Relaxed structures: P21/m Ta2Se3(10-1) on P-43m Cu3TaS4(110)

4 cells of Ta2Se3(10-1) on 3 of Cu3TaS4(110), with [101] along [1-11]; the film is strained by −2.3% and −4.8% in the plane and +3.3% along its normal. The learned potential PET-MAD placed the film on the substrate, for up to three pairs of terminations. DFT then relaxed up to 6 Å on each side of the interface, with the rest of the substrate held and the rest of the film rigid, and the same atoms of each slab alone.

The interface (45 Cu, 60 S, 48 Se and 47 Ta atoms), relaxed in r2SCAN+rVV10:
200
Lattice="5.4481 7.7047 0 -10.8961 7.7047 0 0 0 44.8" pbc="T T F"
S -1.277 4.212 6.89
S -6.725 11.917 6.89
S -1.277 11.917 6.89
Cu -7.926 6 7.341
Cu -2.478 6 7.341
Cu 2.97 6 7.341
S 1.366 2.035 8.749
Ta -2.707 3.852 8.706
S -4.082 9.74 8.749
S 1.366 9.74 8.749
Ta -8.155 11.557 8.706
Ta -2.707 11.557 8.706
Cu -5.432 3.923 8.804
Cu 0.016 3.923 8.804
Cu -5.432 11.628 8.804
S -4.046 5.798 8.891
S 1.402 5.798 8.891
S -4.046 13.502 8.891
S -1.412 3.804 10.621
S -6.86 11.508 10.621
S -1.412 11.508 10.621
Cu -2.67 5.724 10.742
Cu 2.778 5.724 10.742
S -6.843 7.703 10.741
S -1.394 7.703 10.741
S 4.054 7.703 10.741
Cu -8.243 9.622 10.666
Cu -2.795 9.622 10.666
Cu 2.653 9.622 10.666
Cu -2.67 13.429 10.742
Cu 0 0 12.62
S -4.057 5.819 12.62
S 1.391 5.819 12.62
Ta -8.172 7.705 12.62
Cu -5.448 7.705 12.62
Ta -2.724 7.705 12.62
Cu 0 7.705 12.62
Ta 2.724 7.705 12.62
S -9.505 9.59 12.62
S -4.057 9.59 12.62
S 1.391 9.59 12.62
S -4.057 13.524 12.62
Cu -2.724 1.926 14.546
Cu -8.172 5.778 14.546
Cu -2.724 5.779 14.546
Cu 2.724 5.779 14.546
S -6.839 7.705 14.506
S -1.391 7.705 14.506
S 4.057 7.705 14.506
Cu -8.172 9.631 14.546
Cu -2.724 9.631 14.546
S -1.391 3.852 14.587
S -6.839 11.557 14.587
S -1.391 11.557 14.587
S 1.391 1.967 16.473
Cu -5.448 3.852 16.473
Ta -2.724 3.852 16.473
Cu 0 3.852 16.473
Ta 2.724 3.852 16.473
S -4.057 5.738 16.473
S 1.391 5.738 16.473
S -4.057 9.672 16.473
S 1.391 9.672 16.473
Cu -5.448 11.557 16.473
Ta -2.724 11.557 16.473
S -4.057 13.443 16.473
Cu -2.724 1.926 18.399
S -1.391 3.852 18.358
Cu -8.172 5.778 18.399
Cu -2.724 5.779 18.399
Cu 2.724 5.779 18.399
S -6.839 7.705 18.439
S -1.391 7.705 18.439
S 4.057 7.705 18.439
Cu -8.172 9.631 18.399
Cu -2.724 9.631 18.399
S -6.839 11.557 18.358
S -1.391 11.557 18.358
Cu 0 0 20.325
S -4.057 5.819 20.325
S 1.391 5.819 20.325
Ta -8.172 7.705 20.325
Cu -5.448 7.705 20.325
Ta -2.724 7.705 20.325
Cu 0 7.705 20.325
Ta 2.724 7.705 20.325
S -9.505 9.59 20.325
S -4.057 9.59 20.325
S 1.391 9.59 20.325
S -4.057 13.524 20.325
S -1.39 3.867 22.132
Cu -2.696 1.93 22.157
S -6.818 7.74 22.197
S -1.398 7.728 22.213
S 4.072 7.716 22.202
Cu -2.788 9.639 22.231
Cu -8.111 9.712 22.245
S -1.412 11.557 22.198
Cu -8.122 5.802 22.279
Cu -2.7 5.797 22.287
Cu 2.695 5.827 22.316
S -6.819 11.678 22.373
Cu 0.102 3.837 23.875
Cu -5.362 3.829 23.967
S 1.401 9.639 24.015
Ta -2.651 3.731 24.083
S -4.146 9.775 24.119
S -9.38 9.735 24.155
Ta -2.659 11.501 24.153
Cu -5.367 11.788 24.197
S -3.894 5.699 24.315
S 1.37 5.784 24.273
Ta -8.12 11.625 24.278
S -3.804 13.54 24.342
S -1.154 3.596 25.774
S -1.172 11.376 25.864
Cu -2.54 5.36 26.149
Cu -7.762 5.615 26.053
S -6.729 11.96 26.099
Cu 2.413 5.701 26.364
Se 1.245 3.975 28.113
Se -9.94 8.247 28.108
Se -4.509 4.486 28.179
Se -1.473 5.95 28.22
Se -7.253 6.343 28.22
Se -4.152 7.847 28.186
Se -6.852 9.646 28.185
Se -1.865 2.444 28.378
Se 3.372 6.911 28.422
Se 0.601 8.872 28.577
Se -4.744 12.693 28.574
Se -2.08 10.793 28.726
Ta -7.177 12.124 28.969
Ta 0.95 6.393 29.06
Ta -4.507 10.239 29.148
Ta -1.807 8.347 29.186
Ta -8.923 9.735 29.891
Ta -0.657 0.933 30.048
Ta -0.703 3.972 29.952
Ta -3.533 5.94 29.998
Ta -6.203 7.815 29.983
Ta -3.654 3.051 30.104
Ta -6.206 4.904 30.107
Ta -8.968 6.852 30.08
Ta 2.972 6.331 31.005
Ta 0.216 8.268 31.14
Ta -5.224 12.11 31.093
Ta -2.507 10.169 31.228
Se 0.547 5.781 31.515
Se -7.662 11.564 31.467
Se -2.21 7.682 31.618
Se -4.957 9.63 31.59
Se 0.299 2.52 31.76
Se -2.428 4.475 31.77
Se -7.9 8.358 31.795
Se -5.181 6.421 31.854
Se 2.673 8.8 31.887
Se -5.514 14.582 31.936
Se -0.062 10.741 32.014
Se -2.793 12.678 31.958
Se 2.834 6.157 34.302
Se 0.11 8.083 34.302
Se -2.614 10.009 34.302
Se -5.338 11.935 34.302
Se -0.213 4.742 34.449
Se -2.937 6.668 34.449
Se -5.661 8.594 34.449
Se -8.386 10.52 34.449
Se -0.435 1.532 34.67
Se -3.159 3.458 34.67
Se -5.883 5.384 34.67
Se -8.607 7.31 34.67
Ta 2.563 8.662 35.049
Ta -0.161 10.588 35.049
Ta -2.885 12.514 35.049
Ta -5.609 14.44 35.049
Ta 0.863 6.254 36.163
Ta -1.861 8.18 36.163
Ta -4.585 10.107 36.163
Ta -7.309 12.033 36.163
Ta 0.832 3.332 36.273
Ta -1.892 5.258 36.273
Ta -4.616 7.184 36.273
Ta -7.34 9.111 36.273
Ta -0.889 0.898 37.075
Ta -3.613 2.824 37.075
Ta -6.337 4.75 37.075
Ta -9.061 6.676 37.075
Se 2.151 8.086 37.635
Se -0.574 10.013 37.635
Se -3.298 11.939 37.635
Se -6.022 13.865 37.635
Se -1.224 3.309 38.01
Se 1.892 4.819 38.034
Se -3.948 5.235 38.01
Se -0.832 6.745 38.034
Se -6.672 7.161 38.01
Se -3.556 8.671 38.034
Se -9.396 9.088 38.01
Se -6.28 10.598 38.034

The strained slab of P21/m Ta2Se3(10-1) alone (48 Se and 32 Ta atoms), relaxed in r2SCAN+rVV10:
80
Lattice="5.4481 7.7047 0 -10.8961 7.7047 0 0 0 23.04" pbc="T T F"
Se -1.755 2.526 6.585
Se 1.35 4.029 6.577
Se -4.476 4.457 6.579
Se -1.373 5.955 6.573
Se -7.204 6.378 6.585
Se -4.098 7.881 6.577
Se -9.925 8.309 6.579
Se -6.821 9.808 6.573
Se 3.417 6.949 7.033
Se 0.692 8.878 7.032
Se -2.031 10.802 7.033
Se -4.756 12.73 7.032
Ta 0.993 6.416 7.575
Ta -1.729 8.339 7.575
Ta -4.455 10.268 7.576
Ta -7.177 12.192 7.575
Ta -0.713 4.007 8.345
Ta -3.429 5.929 8.345
Ta -6.161 7.86 8.345
Ta -8.878 9.781 8.345
Ta -0.717 1.094 8.474
Ta -3.451 3.031 8.473
Ta -6.165 4.946 8.473
Ta -8.899 6.884 8.473
Ta 3.005 6.371 9.585
Ta 0.283 8.295 9.585
Ta -2.443 10.223 9.585
Ta -5.165 12.147 9.585
Se 0.559 5.799 10.003
Se -2.165 7.725 10.002
Se -4.889 9.651 10.003
Se -7.613 11.577 10.002
Se 0.34 2.601 10.188
Se -2.383 4.527 10.193
Se -5.108 6.453 10.188
Se -7.832 8.379 10.194
Se 2.729 8.867 10.35
Se 0.005 10.793 10.353
Se -2.719 12.72 10.35
Se -5.443 14.646 10.353
Se 2.889 6.204 12.707
Se 0.165 8.13 12.707
Se -2.559 10.056 12.707
Se -5.283 11.982 12.707
Se -0.158 4.788 12.854
Se -2.882 6.715 12.854
Se -5.606 8.641 12.854
Se -8.33 10.567 12.854
Se -0.38 1.579 13.075
Se -3.103 3.505 13.075
Se -5.827 5.431 13.075
Se -8.552 7.357 13.075
Ta 2.619 8.709 13.453
Ta -0.105 10.635 13.453
Ta -2.829 12.561 13.453
Ta -5.553 14.487 13.453
Ta 0.918 6.301 14.567
Ta -1.806 8.227 14.567
Ta -4.53 10.153 14.567
Ta -7.254 12.079 14.567
Ta 0.888 3.379 14.678
Ta -1.836 5.305 14.678
Ta -4.56 7.231 14.678
Ta -7.284 9.158 14.678
Ta -0.833 0.945 15.48
Ta -3.557 2.871 15.48
Ta -6.281 4.797 15.48
Ta -9.005 6.723 15.48
Se 2.206 8.133 16.04
Se -0.518 10.059 16.04
Se -3.242 11.986 16.04
Se -5.966 13.912 16.04
Se -1.169 3.356 16.415
Se 1.947 4.866 16.438
Se -3.893 5.282 16.415
Se -0.777 6.792 16.438
Se -6.617 7.208 16.415
Se -3.501 8.718 16.438
Se -9.341 9.134 16.415
Se -6.225 10.645 16.438
